Relaxed structures: amorphous SiO2/HfO2 with an oxide layer of 50% Ag and 50% Ti

Each slab has the added oxide between SiO2 below and HfO2 above. Learned potentials melted, quenched and relaxed it. DFT then relaxed only its middle, for up to 12 steps.

A slab (Ag4Hf24O106Si24Ti4), relaxed in r2SCAN:
162
Lattice="10.5 0 0 0 10.5 0 0 0 29" pbc="T T F"
O 8.519 3.264 5.537
O 7.074 5.351 5.466
O 4.987 6.878 5.626
O 9.658 9.838 5.658
O 0.181 1.954 5.806
O 0.359 4.674 5.818
O 10.15 7.222 5.829
O 5.812 2.971 5.904
O 3.707 4.437 5.941
O 2.232 6.563 5.896
O 7.643 7.976 5.907
Si 7.146 3.866 6.135
Si 6.57 6.749 6.117
Si 9.993 3.36 6.229
Si 3.713 6.039 6.289
Si 9.18 8.419 6.334
Si 0.732 6.16 6.398
Si 0.029 0.477 6.457
O 3.584 1.677 6.549
Si 4.358 3.107 6.638
O 1.559 10.446 6.666
Si 2.772 0.63 7.508
O 6.54 6.491 7.705
O 9.819 3.483 7.84
O 7.267 3.893 7.759
O 9.779 0.637 7.902
O 3.912 6.239 7.893
O 0.684 6.24 8.028
O 9.44 8.628 7.953
O 3.672 9.899 8.109
O 4.418 3.445 8.209
O 2.139 1.494 8.736
Si 8.556 4.02 8.714
Si 5.299 6.483 8.717
O 8.817 5.601 9.037
Si 9.726 9.904 8.978
O 5.306 8.008 9.192
Si 10.197 6.336 9.424
Si 4.219 9.171 9.467
Si 4.216 4.089 9.63
O 2.699 4.622 9.658
O 0.62 10.132 9.816
O 5.295 5.332 9.869
O 8.502 9.901 10.002
Si 1.291 1.108 10.092
O 8.336 3.13 10.053
O 2.949 8.408 10.144
O 9.619 7.606 10.351
O 0.131 2.145 10.549
O 0.461 5.46 10.572
O 5.036 10.005 10.618
O 4.367 3.033 10.825
Si 1.93 5.002 11.018
Si 8.696 8.739 11.143
O 2.426 1.186 11.251
Si 9.226 2.529 11.301
Si 3.067 7.791 11.641
O 7.155 8.478 11.645
O 2.737 6.213 11.722
Si 3.19 2.499 11.839
Si 5.681 9.189 11.918
O 2.082 3.721 12.014
O 8.668 1.202 12.1
O 4.668 7.861 12.072
O 9.603 9.293 12.36
O 9.141 3.606 12.501
Ag 5.535 5.748 12.49
O 2.11 8.595 12.609
Si 9.472 0.21 13.175
O 3.964 2.187 13.176
O 5.561 10.078 13.231
O 0.279 0.994 13.69
Hf 7.969 3.366 14.143
O 6.144 4.296 14.068
Ti 2.133 8.661 14.434
O 8.484 10.37 14.423
Hf 4.758 0.998 14.471
Ag 0.56 4.888 14.543
O 2.988 10.45 14.5
O 6.615 1.769 14.608
O 8.696 5.048 14.817
O 1.582 6.882 14.908
O 3.967 5.384 15.168
O 0.748 9.492 15.262
Hf 1.509 1.021 15.368
Si 5.54 5.097 15.372
O 6.461 6.436 15.433
O 3.641 8.182 15.452
Ti 7.83 0.772 15.83
O 3.487 2.094 15.847
O 8.628 2.407 15.826
O 0.839 2.907 15.876
O 9.346 7.795 15.977
Ti 8.335 6.367 16.099
Ti 2.953 6.649 16.134
Ag 5.866 8.506 16.105
O 6.153 0.187 16.704
O 5.56 4.199 16.781
O 9.134 0.016 17.192
Hf 0.085 8.878 17.175
O 1.571 0.206 17.256
O 2.236 4.921 17.319
O 9.573 5.303 17.267
Hf 3.736 3.281 17.385
Hf 0.414 3.773 17.577
O 1.645 7.559 17.635
O 4.073 6.729 17.749
O 7.453 6.665 17.748
Ag 7.468 3.486 17.853
O 4.368 1.717 18.422
O 1.988 2.741 18.5
O 9.524 2.654 18.555
Hf 5.611 10.43 18.699
O 9.668 8.065 18.763
O 5.809 8.448 18.794
Hf 5.728 6.501 18.946
Hf 2.339 0.844 19.016
Hf 2.342 6.177 18.97
Hf 9.103 6.248 19.049
Hf 9.24 0.81 19.055
O 0.496 5.232 19.438
O 7.416 0.135 19.516
O 4.011 5.105 19.544
O 0.484 10.474 19.541
O 7.369 5.187 19.614
O 3.787 10.055 19.555
O 2.181 1.091 21.189
O 5.686 1.088 21.189
O 9.183 1.091 21.192
O 2.18 6.342 21.191
O 5.685 6.338 21.186
O 9.186 6.339 21.186
O 2.184 3.812 21.386
O 5.684 3.811 21.379
O 9.185 3.811 21.388
O 2.183 9.064 21.388
O 5.685 9.06 21.382
O 9.183 9.062 21.383
Hf 0.434 4.927 21.675
Hf 3.934 4.926 21.67
Hf 7.434 4.925 21.669
Hf 0.432 10.178 21.675
Hf 3.934 10.176 21.672
Hf 7.434 10.178 21.673
Hf 2.184 2.34 22.775
Hf 5.684 2.34 22.772
Hf 9.183 2.34 22.779
Hf 2.183 7.59 22.776
Hf 5.684 7.588 22.772
Hf 9.183 7.589 22.772
O 0.433 1.045 23.15
O 3.933 1.043 23.144
O 7.434 1.045 23.148
O 0.431 6.295 23.149
O 3.936 6.293 23.145
O 7.435 6.294 23.142
O 0.434 3.488 23.202
O 3.935 3.485 23.197
O 7.43 3.488 23.199
O 0.431 8.738 23.2
O 3.934 8.735 23.199
O 7.432 8.736 23.2

A slab (Ag4Hf24O106Si24Ti4), relaxed in r2SCAN:
162
Lattice="10.5 0 0 0 10.5 0 0 0 28" pbc="T T F"
O 1.726 0.815 5.077
O 8.563 4.352 5.131
O 8.873 7.211 5.21
O 9.904 9.843 5.199
O 4.494 1.259 5.276
O 7.326 1.817 5.401
O 9.898 2.016 5.435
O 2.766 3.223 5.458
Si 0.227 0.651 5.739
O 5.592 3.574 5.682
O 6.58 5.995 5.74
Si 2.967 1.622 5.769
Si 8.563 2.838 5.817
Si 8.208 5.837 5.787
Si 5.797 2.002 5.944
O 1.761 5.754 5.963
Si 9.53 8.482 6.026
Si 2.728 4.519 6.412
Si 5.654 4.928 6.548
O 0.451 7.987 6.58
O 4.114 5.325 6.673
Si 1.43 6.865 7.114
O 8.553 8.902 7.239
O 0.432 0.506 7.355
O 2.876 1.287 7.364
O 8.455 3.114 7.43
O 8.64 5.703 7.358
O 5.712 1.647 7.515
O 2.737 7.598 7.744
O 2.188 3.916 7.827
O 6.353 4.644 7.994
O 4.375 9.641 8.042
Si 7.969 4.474 8.204
Si 1.719 0.686 8.339
O 0.811 6.047 8.366
Si 5.348 0.374 8.508
Si 8.082 9.222 8.737
O 6.681 10.021 8.657
Si 3.244 8.736 8.761
Si 1.776 4.921 9.043
O 2.029 9.762 9.014
O 7.832 7.77 9.441
O 1.321 1.589 9.586
O 8.443 4.488 9.727
O 3.053 5.581 9.787
O 9.006 10.081 9.764
O 4.76 0.939 9.904
O 1.061 4.047 10.157
O 3.633 8.056 10.195
Si 1.605 2.655 10.747
Si 3.144 6.697 10.96
Si 8.121 7.641 11.022
O 3.178 2.636 11.133
Si 4.521 1.736 11.303
Si 8.547 4.889 11.29
O 9.721 7.715 11.305
Si 8.543 10.276 11.323
O 7.717 1.129 11.51
O 5.754 2.773 11.518
O 7.593 6.21 11.557
O 1.661 6.912 11.645
O 7.561 9.002 11.73
O 10.032 5.247 11.796
O 0.732 2.407 12.062
Si 0.15 6.693 12.142
O 8.074 3.678 12.185
O 4.06 6.248 12.201
Si 7.118 2.401 12.297
O 9.807 10.273 12.296
O 4.504 0.759 12.594
Ti 0.489 0.922 13.053
O 1.944 0.052 13.518
Ti 4.327 5.13 13.779
O 0.001 6.867 13.753
O 7.089 2.162 13.904
O 4.672 3.416 14.018
Ag 3.089 7.772 13.954
Ti 4.015 0.667 14.415
Ag 7.408 7.127 14.376
O 5.952 5.52 14.468
Ag 7.827 0.164 14.62
O 10.464 1.141 14.776
O 3.286 5.601 15.146
Si 10.338 7.799 15.065
O 1.168 8.713 15.099
O 8.937 8.651 15.083
Hf 6.465 3.679 15.182
O 8.273 4.847 15.239
O 2.626 1.577 15.282
O 3.797 9.501 15.27
Ti 1.345 0.051 15.5
O 5.093 1.296 15.712
Ag 9.089 1.957 16.545
O 10.154 7.063 16.551
O 4.935 3.764 16.779
O 10.487 10.2 16.847
O 4.829 7.092 17.009
O 7.625 10.418 17
Hf 3.604 2.058 17.059
O 7.473 3.539 17.072
O 2.344 3.664 17.102
Hf 8.64 5.374 17.084
O 2.304 7.107 17.111
O 7.61 7.141 17.124
O 2.48 0.101 17.2
Hf 3.592 5.413 17.226
Hf 3.576 8.721 17.216
Hf 8.839 8.867 17.325
O 10.348 5.131 18.219
O 5.101 1.739 18.432
O 10.467 1.873 18.418
O 5.11 9.13 18.424
Hf 0.989 0.079 18.615
Hf 6.467 0.214 18.609
Hf 1.058 3.499 18.642
Hf 6.205 3.548 18.617
Hf 0.962 7.017 18.555
Hf 6.172 7.107 18.569
O 5.048 5.328 18.771
O 10.277 8.697 18.79
O 2.435 1.867 19.037
O 7.576 5.343 18.97
O 2.315 5.391 19.046
O 2.345 8.792 19.013
O 7.594 8.843 19.064
O 7.527 1.881 19.151
O 1.188 0.09 20.701
O 6.437 0.091 20.707
O 1.191 3.59 20.7
O 6.441 3.59 20.706
O 1.189 7.092 20.701
O 6.438 7.093 20.706
O 3.716 0.091 20.9
O 8.965 0.092 20.903
O 3.72 3.591 20.899
O 8.968 3.592 20.903
O 3.717 7.091 20.9
O 8.966 7.094 20.904
Hf 2.605 1.842 21.184
Hf 7.855 1.842 21.192
Hf 2.607 5.339 21.184
Hf 7.856 5.342 21.19
Hf 2.604 8.841 21.184
Hf 7.853 8.843 21.193
Hf 5.188 0.091 22.291
Hf 10.442 0.091 22.288
Hf 5.191 3.59 22.29
Hf 10.443 3.591 22.288
Hf 5.189 7.09 22.29
Hf 10.442 7.092 22.287
O 1.237 1.842 22.655
O 4.044 1.842 22.713
O 6.485 1.841 22.663
O 9.296 1.842 22.716
O 1.237 5.339 22.655
O 4.045 5.341 22.714
O 6.486 5.34 22.66
O 9.298 5.344 22.715
O 1.237 8.842 22.658
O 4.044 8.841 22.712
O 6.485 8.841 22.665
O 9.297 8.843 22.716

A slab (Ag4Hf24O106Si24Ti4), relaxed in r2SCAN:
162
Lattice="10.5 0 0 0 10.5 0 0 0 29" pbc="T T F"
O 9.453 1.031 5.463
O 2.692 1.472 5.476
O 0.976 9.902 5.455
O 3.424 9.337 5.649
O 3.265 4.152 5.698
O 4.354 6.725 5.722
O 9.105 8.671 5.662
O 8.498 3.562 5.845
Si 9.963 10.041 5.975
O 0.69 3.065 6.094
O 5.934 4.643 6.133
Si 2.359 10.477 6.071
Si 2.338 2.895 6.226
O 8.193 6.123 6.189
Si 9.647 2.476 6.258
Si 4.397 5.188 6.337
Si 4.208 8.184 6.469
Si 7.524 4.675 6.573
O 5.645 8.907 6.747
Si 8.807 7.499 6.795
O 9.979 10.101 7.597
O 2.252 0.192 7.703
O 10.143 7.243 7.659
O 9.347 2.107 7.822
O 2.799 2.696 7.783
O 3.351 7.867 7.822
O 7.481 0.161 7.949
O 3.961 5.355 7.905
O 7.769 8.031 7.902
Si 6.704 9.219 7.932
O 7.533 4.379 8.16
Si 9.003 0.622 8.379
Si 2.952 1.328 8.647
Si 3.072 6.487 8.657
O 1.5 6.109 8.79
O 4.458 0.77 8.911
Si 0.18 6.943 9.135
O 5.965 9.207 9.394
Si 7.597 4.349 9.787
O 9.279 0.555 9.936
O 0.464 8.387 9.852
O 2.212 1.568 10.049
Si 4.857 10.179 10.054
O 8.939 3.47 10.162
O 9.907 6.055 10.203
O 3.554 6.686 10.213
O 6.274 3.623 10.441
O 7.61 5.758 10.577
O 3.667 9.238 10.62
O 3.724 3.604 11.038
O 1.099 3.567 11.25
O 5.183 0.59 11.338
Si 2.435 2.633 11.262
Si 9.987 3.482 11.402
Si 3.392 7.828 11.352
Si 9.432 0.548 11.515
Si 0.47 8.495 11.462
Si 8.883 6.167 11.605
Si 5.214 3.825 11.652
O 0.147 10.03 11.926
O 1.908 8.006 12.01
O 8.021 0.049 12.099
O 9.786 2.013 12.121
O 9.871 7.514 12.133
O 9.46 4.712 12.348
O 5.372 5.195 12.491
O 2.775 1.728 12.569
O 4.306 7.522 12.655
O 5.496 2.709 12.846
O 7.852 6.575 12.879
Ti 4.618 1.117 12.974
Ag 7.72 3.467 13.634
Si 4.756 6.235 13.586
Si 7.503 10.492 13.627
O 5.903 10.452 13.729
Ag 1.229 0.597 14.05
Ag 0.197 6.831 14.123
O 3.544 5.547 14.397
O 8.181 9.221 14.387
O 8.12 1.281 14.458
Ti 7.679 7.338 14.493
O 3.623 0.514 14.661
O 5.795 6.848 14.707
Ag 4.628 8.949 15.2
O 2.443 3.076 15.579
O 8.746 6.594 15.576
O 5.074 2.669 15.836
O 1.251 6.096 15.814
O 0.094 10.208 15.764
Ti 2.664 4.874 15.92
Ti 3.539 1.676 16.025
Hf 8.648 0.327 16.171
O 6.958 9.97 16.493
O 4.083 5.108 17.181
O 2.351 0.849 17.406
O 7.729 1.813 17.38
O 1.972 8.126 17.544
Hf 5.926 2.762 17.591
O 4.578 8.073 17.59
Hf 0.879 9.872 17.587
O 4.885 0.893 17.686
O 6.839 4.609 17.68
O 1.625 4.675 17.721
Hf 0.668 6.512 17.736
O 7.037 7.768 17.772
Hf 5.604 6.278 17.992
O 9.692 0.367 18.073
O 10.012 8.326 18.114
Hf 5.859 9.594 18.073
O 9.442 6.004 18.756
O 4.332 2.989 18.881
Hf 2.976 4.512 19.148
Hf 3.284 1.129 19.209
Hf 8.226 4.507 19.228
Hf 8.398 7.838 19.156
Hf 3.177 8.105 19.206
Hf 8.549 1.425 19.265
O 9.557 3.052 19.299
O 4.293 6.29 19.478
O 7.329 9.791 19.53
O 1.718 6.445 19.592
O 4.351 9.78 19.551
O 1.769 9.879 19.587
O 2.003 2.749 19.73
O 6.955 2.764 19.657
O 7.02 6.241 19.719
O 2.958 1.067 21.31
O 8.209 1.066 21.312
O 2.958 4.561 21.308
O 8.207 4.563 21.313
O 2.957 8.066 21.306
O 8.206 8.064 21.311
O 0.43 1.069 21.506
O 5.68 1.062 21.5
O 0.428 4.565 21.504
O 5.68 4.559 21.505
O 0.429 8.066 21.506
O 5.678 8.06 21.502
Hf 1.548 2.817 21.794
Hf 6.798 2.811 21.793
Hf 1.543 6.315 21.79
Hf 6.794 6.311 21.794
Hf 1.544 9.817 21.792
Hf 6.795 9.812 21.793
Hf 4.212 1.06 22.894
Hf 9.461 1.066 22.897
Hf 4.209 4.558 22.894
Hf 9.46 4.563 22.897
Hf 4.207 8.06 22.891
Hf 9.457 8.064 22.896
O 0.109 2.817 23.323
O 2.917 2.815 23.27
O 5.359 2.807 23.319
O 8.166 2.814 23.27
O 0.105 6.313 23.319
O 2.913 6.316 23.261
O 5.354 6.309 23.317
O 8.162 6.317 23.268
O 0.106 9.816 23.318
O 2.914 9.812 23.265
O 5.356 9.811 23.315
O 8.164 9.815 23.268

A slab (Ag4Hf24O106Si24Ti4), relaxed in r2SCAN:
162
Lattice="10.5 0 0 0 10.5 0 0 0 29" pbc="T T F"
O 9.097 1.572 5.359
O 8.231 4.339 5.447
O 7.171 6.848 5.449
O 8.261 9.441 5.504
O 0.413 10.182 5.748
Si 9.341 0.075 6.01
O 5.529 4.785 6.119
Si 7.1 5.345 6.129
Si 7.196 8.347 6.136
O 3.192 10.084 6.1
Si 8.939 3.014 6.15
O 5.653 8.899 6.154
O 5.599 0.946 6.333
O 2.897 3.779 6.572
O 10.487 3.394 6.661
Si 4.717 10.113 6.72
Si 1.708 10.411 6.731
O 1.726 1.472 7.17
O 7.702 2.66 7.174
Si 1.526 3.075 7.235
Si 4.393 4.19 7.177
Si 6.295 1.896 7.471
O 9.164 0.213 7.627
O 7.541 5.536 7.689
O 7.702 8.119 7.666
O 5.116 2.912 7.873
Ag 10.137 5.666 8.02
O 1.435 9.415 7.988
O 4.487 10.1 8.329
O 4.138 5.215 8.41
O 1.266 6.815 8.543
Si 7.386 6.855 8.632
O 6.744 0.899 8.663
O 1.603 3.578 8.768
Si 8.28 0.438 8.948
O 5.848 6.997 9.131
Si 1.553 8.247 9.098
O 9.07 1.632 9.699
Si 4.973 5.738 9.708
O 3.076 8.378 9.688
Si 4.146 9.554 9.776
O 8.417 6.709 9.86
O 8.071 9.798 10.092
O 6.018 4.643 10.341
Si 1.524 3.68 10.414
O 0.588 8.719 10.36
O 5.539 9.094 10.396
O 3.598 0.392 10.467
O 0.049 3.271 10.948
O 4.057 6.268 10.894
O 2.769 2.805 11.009
O 1.745 5.148 11.045
Si 9.233 2.333 11.144
Si 6.891 9.439 11.153
O 7.873 3.142 11.49
Si 8.396 6.875 11.492
Si 2.968 1.313 11.591
Si 6.768 4.302 11.772
Si 2.794 6.061 11.877
O 7.46 8.125 11.909
Si 0.523 8.211 11.885
O 1.523 0.787 11.97
O 9.886 7.061 12.036
O 7.683 5.614 12.187
O 1.964 7.481 12.242
O 9.493 1.245 12.319
O 6.423 10.493 12.299
O 4.181 8.938 12.764
O 3.993 1.094 12.874
O 0.157 9.405 12.936
Si 0.306 0.55 12.998
O 5.742 4.106 12.977
Si 5.022 10.25 13.108
O 3.36 5.66 13.314
Ag 6.093 6.794 13.807
Ti 3.041 8.035 14.143
O 2.839 3.092 14.308
O 0.653 1.2 14.419
Ti 4.36 4.089 14.382
O 5.167 10.422 14.697
O 1.633 7.146 14.948
Ag 1.326 4.862 15.01
O 7.081 8.756 15.033
Hf 3.604 1.311 15.125
O 2.483 9.531 15.068
O 5.096 2.578 15.231
O 4.456 7.644 15.17
O 8.893 1.012 15.82
O 4.442 5.088 15.891
Ti 8.323 9.736 15.916
O 9.9 3.88 15.98
Ag 7.157 2.369 16.144
O 9.745 8.713 16.078
Hf 0.154 2.01 16.237
Hf 5.454 8.944 16.321
Hf 1.18 8.437 16.415
O 2.259 1.575 16.559
O 4.353 0.051 17.038
O 7.046 9.839 17.295
O 0.834 6.688 17.496
O 0.747 10.413 17.535
O 5.881 7.239 17.599
O 6.218 3.796 17.677
Hf 5.054 5.397 17.744
O 0.941 3.368 17.765
Hf 10.025 4.983 17.802
O 2.681 8.537 17.928
Hf 2.765 0.407 18.122
O 8.612 6.36 18.074
O 8.748 1.014 18.645
O 8.778 3.772 18.841
O 3.308 5.299 18.789
O 3.434 2.033 19.001
Hf 7.118 0.041 19.234
Hf 1.917 7.045 19.161
Hf 7.375 7.333 19.213
Hf 2.163 3.478 19.275
Ti 7.106 3.572 19.292
Hf 10.222 10.429 19.285
O 8.601 9.013 19.417
O 0.847 1.622 19.748
O 6.315 1.857 19.712
O 0.776 5.281 19.66
O 6.276 5.371 19.66
O 6.013 8.86 19.736
O 0.797 8.665 19.758
O 2.099 0.036 21.357
O 7.351 0.044 21.363
O 2.101 3.54 21.358
O 7.351 3.534 21.363
O 2.1 7.038 21.362
O 7.35 7.038 21.362
O 4.823 0.04 21.552
O 10.072 0.038 21.552
O 4.823 3.538 21.556
O 10.073 3.54 21.554
O 4.824 7.038 21.557
O 10.072 7.039 21.556
Hf 0.687 1.789 21.838
Hf 5.94 1.789 21.849
Hf 0.688 5.29 21.844
Hf 5.937 5.287 21.846
Hf 0.688 8.789 21.842
Hf 5.938 8.79 21.844
Hf 3.351 0.037 22.942
Hf 8.603 0.038 22.947
Hf 3.351 3.536 22.945
Hf 8.603 3.537 22.947
Hf 3.352 7.037 22.946
Hf 8.602 7.038 22.946
O 2.057 1.789 23.312
O 7.308 1.791 23.326
O 2.057 5.289 23.319
O 7.308 5.29 23.319
O 2.057 8.793 23.317
O 7.308 8.792 23.317
O 4.498 1.786 23.371
O 9.751 1.787 23.367
O 4.499 5.287 23.37
O 9.749 5.288 23.37
O 4.498 8.788 23.368
O 9.749 8.789 23.37

A slab (Ag4Hf24O106Si24Ti4), relaxed in r2SCAN:
162
Lattice="10.5 0 0 0 10.5 0 0 0 29" pbc="T T F"
O 8.393 4.509 5.309
O 8.244 7.063 5.298
O 7.973 9.884 5.383
O 0.347 5.81 5.52
O 7.394 2.097 5.651
O 5.726 4.216 5.784
O 3.001 4.612 5.812
Si 9.213 5.822 5.835
O 9.852 1.128 5.987
Si 7.237 3.66 6.087
Si 8.273 8.459 6.14
Si 8.248 0.815 6.159
O 0.649 3.451 6.23
Si 1.443 4.853 6.323
O 4.195 2.248 6.42
Si 4.308 3.884 6.507
O 9.821 8.393 6.577
Si 0.405 1.994 6.867
O 1.873 1.411 7.118
O 1.326 9.439 7.387
Si 3.43 1.327 7.507
O 9.158 5.789 7.462
O 7.431 8.527 7.555
O 3.8 10.243 7.612
O 7.784 0.582 7.713
O 7.485 3.846 7.7
O 1.698 5.361 7.854
Si 0.031 8.687 7.979
O 4.382 4.26 8.111
O 3.086 7.684 8.174
Si 2.68 9.255 8.235
O 10.147 2.132 8.262
Si 8.338 4.94 8.558
Si 7.905 9.722 8.594
Si 1.965 6.646 8.793
O 0.535 7.417 8.85
O 9.495 9.501 8.924
O 3.798 1.893 8.979
O 7.464 5.948 9.446
Si 4.402 3.298 9.468
O 9.411 4.246 9.567
O 2.061 9.934 9.575
Si 9.795 2.679 9.748
O 6.954 9.845 9.851
O 5.887 3.084 10.104
O 2.596 6.437 10.296
O 8.431 2.046 10.446
O 5.277 6.843 10.394
O 0.689 2.53 10.624
O 3.264 3.61 10.621
Si 6.855 6.652 10.765
O 3.68 8.82 11.044
Si 6.898 2.21 11.09
Si 3.85 7.181 11.08
Si 2.559 9.995 11.081
O 7.628 8.022 11.198
Si 2.194 2.561 11.31
O 2.881 1.06 11.426
O 6.187 0.8 11.511
Si 6.867 9.65 11.502
O 7.05 5.702 12.054
O 1.409 9.529 12.108
Ag 9.649 8.144 12.262
O 6.957 2.991 12.521
O 5.744 8.964 12.533
O 8.091 10.114 12.568
O 3.956 6.781 12.654
O 1.98 3.056 12.843
Ag 0.128 4.007 13.204
Ag 4.893 1.548 13.345
Ti 7.159 4.576 13.444
Ti 4.668 8.112 13.718
Si 1.614 9.509 13.749
O 8.872 4.532 14.106
O 0.426 8.498 14.148
O 3.144 9.027 14.084
Si 7.765 10.337 14.138
O 1.522 0.513 14.302
O 6.23 0.089 14.649
Ti 2.117 2.224 14.617
O 8.65 1.091 14.747
O 5.955 5.109 14.67
O 3.782 2.274 15.102
O 8.144 9.061 15.073
O 5.476 7.815 15.377
O 1.008 2.934 15.835
O 0.206 6.136 15.814
O 8.239 6.577 15.799
Hf 9.839 7.996 15.84
Ti 9.19 4.919 16.004
Si 9.049 0.686 16.266
O 10.295 10.162 16.284
Ag 5.624 2.741 16.358
Hf 6.131 9.592 16.439
O 7.595 4.196 16.468
Hf 6.433 5.955 16.482
O 1.248 8.088 16.935
O 7.747 0.178 17.17
O 4.817 0.229 17.323
O 9.464 1.855 17.297
O 10.112 4.586 17.648
Hf 1.16 6.17 17.749
O 9.363 8.179 17.808
Hf 0.695 2.857 17.898
O 5.479 4.66 17.874
O 6.031 8.086 17.933
Hf 1.02 9.791 17.922
O 2.002 1.167 18.038
O 3.17 6.541 18.032
O 2.11 4.25 18.179
O 7.693 6.061 18.297
O 2.701 9.358 18.909
Hf 3.838 0.716 18.993
O 7.248 2.667 19.02
Hf 3.838 4.606 19.037
Hf 8.513 1.198 19.12
Hf 4.182 7.99 19.115
Hf 7.921 8.008 19.113
Hf 7.201 4.566 19.431
O 10.32 10.312 19.368
O 4.402 2.639 19.465
O 0.701 6.56 19.602
O 10.251 2.451 19.675
O 4.868 6.204 19.753
O 7.824 9.896 19.75
O 4.954 9.73 19.918
O 7.001 6.899 20.688
O 9.21 7.971 20.831
O 8.571 4.152 20.964
O 3.524 4.412 21.185
O 3.542 1.033 21.345
O 6.155 1.031 21.294
O 8.862 1.135 21.323
O 6.053 4.478 21.304
O 3.592 7.882 21.309
Hf 9.949 9.942 21.259
O 0.77 4.505 21.528
Hf 0.101 6.501 21.511
Hf 5.032 2.759 21.681
Hf 5.138 6.292 21.711
Hf 10.2 2.703 21.788
O 0.842 0.846 21.852
Hf 4.939 9.972 22.023
O 0.864 8.45 22.058
Hf 7.713 7.714 22.382
O 5.737 8.24 22.512
Hf 7.624 4.405 22.706
O 9.017 6.138 22.718
Hf 2.318 4.508 22.83
O 8.452 9.613 22.821
Hf 7.492 1.092 22.859
Hf 2.417 1.228 22.991
Hf 2.558 7.854 22.967
O 3.665 2.829 23.221
O 6.386 2.844 23.189
O 3.743 6.12 23.23
O 6.587 6.079 23.208
O 8.861 2.762 23.34
O 1.289 6.263 23.272
O 1.187 2.838 23.393
O 3.119 9.809 23.416
O 5.876 0.149 23.599

A slab (Ag4Hf24O106Si24Ti4), relaxed in r2SCAN:
162
Lattice="10.5 0 0 0 10.5 0 0 0 29" pbc="T T F"
O 4.413 2.258 5.394
O 3.94 5.146 5.444
O 2.058 3.404 5.583
O 4.41 7.723 5.698
O 5.436 10.142 5.785
O 2.868 0.084 5.855
Si 3.628 3.621 5.928
O 1.858 6.798 5.853
O 9.622 7.086 5.902
Si 4.308 0.776 6.142
O 0.536 1.276 6.091
O 7.02 7.79 6.06
Si 3.434 6.524 6.18
Si 5.616 8.594 6.349
O 0.703 9.109 6.272
O 10.113 3.799 6.423
Si 0.883 2.815 6.512
O 7.891 5.193 6.533
Si 0.564 7.515 6.53
Si 1.424 10.497 6.591
Si 8.194 6.815 6.653
O 8.135 2.381 7.244
Si 8.693 3.921 7.197
O 3.928 3.719 7.517
O 4.317 1.161 7.734
O 3.536 6.479 7.79
O 1.507 2.741 8.028
O 5.439 8.671 7.966
O 0.491 7.145 8.126
O 1.609 0.13 8.213
O 8.406 7.182 8.234
O 6.822 0.281 8.262
Si 7.302 1.797 8.528
Si 4.563 2.6 8.471
O 6.127 2.892 8.569
O 8.848 4.271 8.757
Si 1.221 1.483 9.015
O 10.099 1.434 9.09
Si 6.03 9.64 9.116
Si 9.74 7.282 9.172
Si 3.366 6.516 9.362
O 3.942 2.688 9.946
O 2.678 5.189 9.942
O 2.596 7.848 9.865
O 5.112 0.081 10.147
O 7.834 1.769 10.065
O 4.852 6.646 10.07
O 9.827 8.638 10.057
Si 9.086 4.582 10.297
O 9.83 6.036 10.26
O 6.612 8.626 10.251
Si 9.383 1.7 10.512
O 1.625 1.494 10.562
O 7.613 4.761 10.919
O 9.758 3.245 11.007
Ti 3.407 3.984 11.091
Si 5.543 7.707 11.056
O 9.657 0.393 11.445
Si 2.512 8.145 11.46
Si 10.259 9.368 11.464
O 1.407 9.317 11.586
O 4.263 8.753 11.661
Si 4.717 10.445 11.721
O 4.853 4.43 12.049
O 3.457 0.766 12.183
Si 2.046 1.593 12.158
Ti 6.477 5.164 12.214
O 6.305 6.991 12.238
O 2.364 3.197 12.314
O 2.457 6.881 12.354
O 9.719 8.533 12.736
O 5.865 0.16 12.83
O 1.072 1.122 13.296
O 7.268 4.685 13.732
Ag 2.717 5.866 14.131
O 7.462 9.246 14.211
Ti 8.944 8.382 14.383
Si 6.083 10.102 14.395
O 4.823 9.181 14.727
O 5.768 6.613 14.859
O 8.395 6.728 14.897
Si 7.1 5.736 14.98
Ag 1.237 1.29 15.318
O 6.446 0.551 15.64
Ag 6.703 2.633 15.807
O 2.601 8.252 15.793
O 10.034 9.108 15.751
Hf 4.519 7.614 15.997
O 3.358 5.535 16.106
O 6.837 4.741 16.221
O 0.066 5.879 16.407
Hf 0.891 7.661 16.47
Ag 3.384 0.003 16.721
O 1.067 1.297 17.432
O 5.354 8.84 17.411
O 8.353 1.173 17.677
Hf 10.004 10.479 17.664
Ti 3.249 5.208 17.834
O 4.987 6.436 17.8
O 5.069 1.079 17.865
O 8.545 3.894 17.909
O 8.31 6.34 17.988
O 1.873 6.642 17.951
Hf 6.658 10.344 18.014
O 8.508 9.17 18.104
O 1.791 4.031 18.225
Hf 6.663 5.006 18.226
Hf 10.116 5.126 18.193
O 0.665 8.867 18.173
O 4.644 3.972 18.293
Hf 1.351 2.31 19.229
Hf 8.48 2.445 19.332
Hf 5.023 2.309 19.369
Hf 8.262 7.675 19.41
Hf 4.944 7.799 19.354
O 3.326 8.967 19.413
Hf 1.784 7.805 19.526
O 10.199 0.907 19.649
O 6.754 3.543 19.61
O 10.242 3.529 19.642
O 6.587 8.931 19.627
O 6.769 1.045 19.801
O 3.148 1.585 19.824
O 10.204 6.57 19.765
O 3.303 6.336 19.89
O 6.642 6.36 19.867
O 1.459 2.267 21.5
O 4.96 2.265 21.498
O 8.461 2.265 21.498
O 1.459 7.518 21.508
O 4.958 7.516 21.503
O 8.464 7.515 21.506
O 1.461 4.992 21.7
O 4.96 4.991 21.699
O 8.463 4.99 21.698
O 1.462 10.24 21.697
O 4.962 10.239 21.695
O 8.465 10.238 21.698
Hf 3.212 0.854 21.983
Hf 6.714 0.853 21.982
Hf 10.213 0.854 21.985
Hf 3.211 6.106 21.991
Hf 6.712 6.104 21.989
Hf 10.212 6.106 21.992
Hf 1.46 3.518 23.086
Hf 4.961 3.516 23.084
Hf 8.462 3.516 23.084
Hf 1.462 8.771 23.09
Hf 4.962 8.769 23.087
Hf 8.464 8.768 23.089
O 3.213 2.223 23.454
O 6.711 2.224 23.452
O 10.209 2.222 23.457
O 3.21 4.664 23.514
O 6.711 4.664 23.512
O 10.211 4.663 23.514
O 3.217 7.475 23.463
O 6.709 7.475 23.457
O 10.21 7.473 23.466
O 3.211 9.916 23.51
O 6.713 9.916 23.509
O 10.214 9.915 23.514
